Relaxed structures from a DFT study of Nb on Hf's site in a stack of amorphous HfO2 between Ru(0001) electrodes

They can include metastable forms and reference structures, such as a clean host or a free molecule. Learned potentials proposed many of the starting structures, and made any amorphous part.

A periodic cell (Hf42NbO86Ru75), relaxed in r2SCAN:
204
Lattice="9.7515 0 0 0.3751 9.7442 0 0.8912 0.2495 27.3937" pbc="T T T"
Ru 2.988 3.504 0.009
Ru 5.748 4.19 0.027
Ru 9.069 7.418 0.037
Ru 1.927 8.145 0.018
Ru 9.459 0.345 0.053
Ru 2.304 0.983 0.059
Ru 7.564 2.306 0.054
Ru 0.399 2.851 0.131
Ru 8.301 4.826 0.077
Ru 6.437 1.164 2.048
Ru 4.566 3.122 2.046
Ru 2.695 5.096 2.003
Ru 5.309 5.748 2.02
Ru 0.82 7.008 2.044
Ru 3.457 7.669 2.019
Ru 6.079 8.325 2.014
Ru 3.824 0.511 2.065
Ru 9.069 1.807 2.139
Ru 7.199 3.755 2.142
Ru 9.829 4.43 2.131
Ru 7.932 6.367 2.06
Ru 8.683 8.961 2.074
Ru 1.576 9.615 2.075
Ru 1.941 2.464 2.16
Ru 9.437 0.289 4.243
Ru 2.33 0.945 4.23
Ru 4.956 1.597 4.2
Ru 7.567 2.227 4.227
Ru 0.441 2.904 4.238
Ru 3.067 3.599 4.193
Ru 5.683 4.245 4.18
Ru 8.328 4.871 4.221
Ru 1.221 5.525 4.215
Ru 3.822 6.165 4.196
Ru 6.437 6.819 4.204
Ru 9.079 7.462 4.22
Ru 1.953 8.102 4.219
Ru 4.58 8.755 4.218
Ru 7.187 9.398 4.216
Ru 1.956 2.474 6.335
Ru 4.573 3.128 6.277
Ru 7.169 3.756 6.311
Ru 9.821 4.427 6.347
Ru 3.813 0.51 6.376
Ru 6.435 1.171 6.38
Ru 9.067 1.81 6.381
Ru 2.702 5.089 6.353
Ru 5.321 5.73 6.375
Ru 7.947 6.353 6.352
Ru 0.819 7.028 6.391
Ru 3.442 7.671 6.352
Ru 6.044 8.324 6.389
Ru 8.679 8.969 6.404
Ru 1.557 9.619 6.375
Ru 3.135 3.574 8.32
Ru 4.94 1.676 8.42
Ru 7.514 2.289 8.4
Ru 0.526 2.893 8.39
Ru 5.681 4.19 8.381
Ru 8.313 4.78 8.366
Ru 6.503 6.81 8.437
Ru 9.047 7.406 8.422
Ru 1.948 8.134 8.403
Ru 9.419 0.241 8.514
Ru 2.301 0.991 8.469
Ru 1.205 5.499 8.476
Ru 3.824 6.13 8.523
Ru 4.519 8.793 8.524
Ru 7.122 9.473 8.459
O 1.59 2.078 10.182
O 8.75 3.509 10.261
O 7.637 7.092 10.332
O 6.478 0.254 10.551
O 1.266 5.273 10.637
O 9.197 0.196 10.823
O 3.708 5.885 10.77
Nb 4.522 0.144 10.91
Hf 2.148 7.272 10.945
Hf 8.9 5.505 10.988
Hf 2.74 3.724 11.12
Hf 5.672 6.288 11.102
Hf 9.648 2.072 11.318
O 4.064 1.934 11.549
O 6.995 4.902 11.623
Hf 8.14 8.719 11.58
O 9.914 7.362 11.653
O 3.143 8.984 11.673
O 5.793 8.194 11.817
O 1.209 3.24 12.321
O 3.59 4.133 12.879
O 9.171 4.951 12.963
O 2.244 7.008 13.115
O 7.953 7.136 13.14
O 5.355 6.057 13.158
O 9.173 1.788 13.354
O 7.613 9.555 13.388
O 4.517 0.207 13.603
Hf 4.413 2.36 13.75
O 6.254 3.072 13.715
Hf 7.205 4.793 13.728
Hf 10.025 6.682 13.76
Hf 2.91 9.258 13.767
O 2.288 1.547 13.88
Hf 6.149 8.003 13.92
Hf 3.577 5.816 14.279
Hf 0.865 2.934 14.369
O 10.431 8.767 14.388
O 1.498 5.01 14.566
O 4.233 7.812 14.632
Hf 8.402 0.605 14.835
O 6.761 6.171 15.188
O 8.642 3.916 15.271
O 4.252 4.255 15.303
O 4.383 1.683 15.741
O 9.549 6.625 15.789
O 2.706 9.468 15.849
O 6.433 8.683 15.877
O 9.906 1.55 15.978
O 7.307 1.562 16.219
O 2.555 6.778 16.185
O 1.929 3.155 16.269
Hf 1.129 8.366 16.52
O 8.851 8.944 16.487
Hf 4.673 9.526 16.455
Hf 1.302 5.15 16.661
Hf 7.596 7.092 16.746
Hf 4.023 3.234 16.992
Hf 7.954 3.397 17.061
O 5.938 3.605 17.725
O 5.33 6.525 17.681
Hf 1.001 1.956 17.839
O 9.922 3.95 17.943
O 3.042 4.828 17.851
O 7.859 5.389 17.866
Hf 7.469 0.297 17.959
O 5.509 0.687 17.989
O 0.96 6.693 18.084
O 3.89 8.808 18.135
O 1.077 9.64 18.175
O 3.02 1.838 18.27
Hf 3.36 6.843 18.351
O 8.51 1.988 18.494
O 7.487 8.125 18.523
Hf 6.031 5.231 19.009
Hf 4.335 0.805 19.651
Hf 9.601 5.551 19.688
O 4.305 6.063 20.047
O 2.446 7.599 20.026
O 8.635 9.777 20.072
O 7.368 6.171 20.244
Hf 1.035 9.032 20.207
O 1.545 4.852 20.316
O 10.415 1.598 20.404
O 8.478 3.974 20.387
O 5.546 8.774 20.413
O 9.525 7.458 20.475
O 6.153 1.473 20.629
O 5.646 4.1 20.675
Hf 7.473 8.14 20.703
Hf 8.345 2.027 20.81
O 3.208 9.753 20.79
O 3.606 2.499 20.88
Hf 3.215 4.584 21.298
Hf 4.024 7.796 21.38
Hf 7.057 5.054 21.993
Hf 2.014 1.464 22.068
Hf 5.326 2.455 22.222
O 5.903 6.868 22.186
O 1.243 9.305 22.224
O 2.945 6.269 22.427
O 7.314 3.051 22.467
O 8.899 5.696 22.522
O 2.007 3.466 22.706
O 8.891 1.316 22.751
O 7.717 8.612 22.752
O 4.741 4.263 22.943
O 3.978 1.179 22.995
O 4.085 8.362 23.37
Hf 9.441 9.14 23.576
O 6.944 5.351 24.109
O 10.371 7.438 24.123
Hf 6.173 7.483 24.133
O 1.721 1.3 24.163
Hf 2.644 6.928 24.306
Hf 7.988 2.247 24.369
O 5.982 2.38 24.437
O 9.354 3.698 24.507
Hf 9.124 5.817 24.462
Hf 3.551 0.264 24.748
Hf 1.641 3.275 24.711
Hf 5.319 4.307 24.947
O 1.604 5.354 25.076
O 4.591 6.321 25.053
O 8.464 0.449 25.192
O 7.918 7.383 25.208
O 3.548 3.487 25.328
O 5.683 9.114 25.265
O 2.634 8.614 25.406
Ru 2.004 5.693 27.336
Ru 4.702 6.377 27.296
Ru 7.419 7.049 27.302
Ru 5.496 9.035 27.344
Ru 8.147 9.71 27.338
Ru 5.857 1.896 27.37

A periodic cell (Hf42NbO86Ru75), relaxed in r2SCAN:
204
Lattice="9.7515 0 0 0.3751 9.7442 0 0.8912 0.2495 27.3937" pbc="T T T"
Ru 9.274 0.345 -0.001
Ru 2.145 0.988 0.023
Ru 7.394 2.316 0.041
Ru 5.593 4.192 0.032
Ru 8.894 7.413 0.007
Ru 0.239 2.856 0.088
Ru 8.142 4.821 0.055
Ru 3.645 0.515 2.036
Ru 6.265 1.174 2.038
Ru 4.388 3.129 2.031
Ru 2.525 5.094 1.979
Ru 5.133 5.752 2.014
Ru 7.763 6.369 2.04
Ru 0.655 7.014 1.998
Ru 3.278 7.671 1.992
Ru 5.908 8.329 2.004
Ru 8.517 8.971 2.047
Ru 1.398 9.62 2.035
Ru 8.896 1.815 2.105
Ru 1.767 2.479 2.113
Ru 7.027 3.761 2.14
Ru 9.655 4.438 2.099
Ru 9.26 0.303 4.208
Ru 2.138 0.959 4.196
Ru 4.768 1.609 4.179
Ru 7.388 2.23 4.204
Ru 0.251 2.921 4.202
Ru 2.878 3.603 4.188
Ru 5.485 4.247 4.173
Ru 8.154 4.884 4.194
Ru 1.041 5.53 4.187
Ru 3.63 6.165 4.181
Ru 6.251 6.825 4.183
Ru 8.908 7.477 4.187
Ru 1.77 8.113 4.188
Ru 4.389 8.761 4.192
Ru 7.013 9.408 4.19
Ru 3.611 0.531 6.331
Ru 6.231 1.189 6.343
Ru 1.727 2.487 6.304
Ru 4.369 3.147 6.295
Ru 6.979 3.773 6.281
Ru 9.649 4.449 6.33
Ru 7.749 6.393 6.28
Ru 3.245 7.675 6.332
Ru 5.852 8.337 6.334
Ru 1.378 9.63 6.347
Ru 8.887 1.823 6.352
Ru 2.522 5.088 6.392
Ru 5.127 5.75 6.369
Ru 0.633 7.036 6.353
Ru 8.518 8.984 6.362
Ru 8.058 4.876 8.268
Ru 2.134 1.008 8.412
Ru 4.764 1.66 8.369
Ru 7.328 2.3 8.361
Ru 9.896 2.959 8.407
Ru 2.885 3.495 8.39
Ru 5.518 4.21 8.375
Ru 6.274 6.814 8.409
Ru 8.824 7.429 8.402
Ru 1.756 8.15 8.389
Ru 6.977 9.462 8.371
Ru 9.243 0.302 8.475
Ru 1.034 5.567 8.463
Ru 3.667 6.173 8.508
Ru 4.335 8.822 8.478
O 2.291 2.268 10.19
O 7.856 6.987 10.345
O 9.259 3.217 10.419
O 6.99 9.801 10.374
O 8.989 0.36 10.563
O 1.266 5.518 10.644
O 3.725 6.066 10.758
Hf 8.956 5.184 10.893
Nb 5.14 9.718 10.896
Hf 2.194 7.65 11.024
Hf 2.692 4.142 11.062
Hf 5.743 6.31 11.12
Hf 0.596 1.645 11.35
Hf 8.304 8.663 11.564
O 7.03 4.899 11.706
O 10.001 7.477 11.773
O 3.845 8.625 11.803
O 6.205 8.157 11.876
O 1.719 9.613 11.949
O 4.6 1.49 11.995
O 1.418 3.289 12.348
O 3.811 4.229 12.744
O 9.316 4.898 12.927
O 2.364 7.068 13.183
O 5.37 6.224 13.252
O 8.131 7.043 13.321
O 9.445 1.67 13.352
O 7.698 9.514 13.447
Hf 4.566 2.58 13.729
Hf 10.129 6.649 13.745
Hf 2.709 9.356 13.72
O 6.448 3.104 13.808
Hf 7.427 4.792 13.779
O 2.535 1.615 13.909
Hf 6.406 7.89 14.037
Hf 3.638 5.8 14.24
Hf 0.98 2.946 14.351
O 4.556 8.702 14.388
O 1.637 4.981 14.536
O 10.495 8.742 14.46
Hf 8.554 0.58 14.829
O 8.812 3.904 15.239
O 4.299 4.195 15.225
O 6.851 6.1 15.262
O 4.582 1.638 15.605
O 9.72 6.567 15.835
O 2.711 9.497 15.863
O 9.982 1.604 16.024
O 2.863 6.755 16.026
O 6.529 8.591 15.982
O 7.423 1.528 16.206
O 2.073 3.129 16.263
Hf 4.727 9.527 16.387
O 8.965 8.914 16.506
Hf 1.51 5.129 16.642
Hf 1.235 8.323 16.565
Hf 7.697 7.047 16.835
Hf 4.163 3.149 16.949
Hf 8.099 3.341 17.024
O 6.078 3.58 17.643
O 5.535 6.513 17.707
O 3.273 4.798 17.794
Hf 1.115 1.934 17.856
O 10.082 3.957 17.922
O 8.017 5.33 17.919
Hf 7.563 0.28 17.959
O 5.606 0.688 17.969
O 1.284 6.712 18.009
O 3.978 8.767 18.081
O 3.159 1.796 18.219
O 1.163 9.628 18.19
Hf 3.529 6.824 18.358
O 8.605 1.978 18.495
O 7.622 8.11 18.557
Hf 6.146 5.155 19.009
Hf 4.454 0.77 19.646
Hf 9.672 5.456 19.679
O 4.429 6.023 20.047
O 2.573 7.57 20.026
O 8.739 9.749 20.096
Hf 1.139 8.986 20.198
O 1.656 4.813 20.252
O 7.433 6.128 20.258
O 0.764 1.587 20.371
O 8.595 3.932 20.407
O 9.63 7.395 20.394
O 5.649 8.733 20.386
O 6.243 1.426 20.646
O 5.752 4.028 20.651
Hf 7.577 8.097 20.724
Hf 8.429 1.988 20.834
O 3.309 9.734 20.772
O 3.695 2.473 20.859
Hf 3.296 4.559 21.285
Hf 4.122 7.776 21.387
Hf 2.094 1.457 22.036
Hf 7.087 5.037 22.017
Hf 5.399 2.427 22.229
O 5.982 6.88 22.199
O 1.327 9.292 22.199
O 3.016 6.244 22.407
O 7.379 3.031 22.477
O 8.919 5.69 22.516
O 2.076 3.459 22.673
O 8.988 1.329 22.752
O 7.818 8.616 22.757
O 4.842 4.262 22.903
O 4.031 1.167 22.997
O 4.13 8.347 23.363
Hf 9.538 9.16 23.572
O 1.754 1.299 24.125
O 6.975 5.36 24.125
O 10.393 7.413 24.053
Hf 6.202 7.48 24.161
Hf 2.664 6.904 24.279
Hf 8.035 2.243 24.396
O 6.022 2.377 24.432
O 9.383 3.706 24.467
Hf 9.152 5.819 24.465
Hf 3.546 0.246 24.739
Hf 1.659 3.269 24.684
Hf 5.352 4.3 24.951
O 4.6 6.313 25.035
O 1.586 5.354 25.051
O 8.562 0.449 25.203
O 3.552 3.542 25.273
O 7.94 7.387 25.252
O 2.601 8.605 25.344
O 5.686 9.116 25.271
Ru 1.85 5.695 27.294
Ru 4.555 6.385 27.276
Ru 7.258 7.042 27.314
Ru 5.348 9.032 27.338
Ru 7.981 9.703 27.339
Ru 5.692 1.892 27.358
Ru 3.732 3.755 27.367
Ru 2.67 8.4 27.364
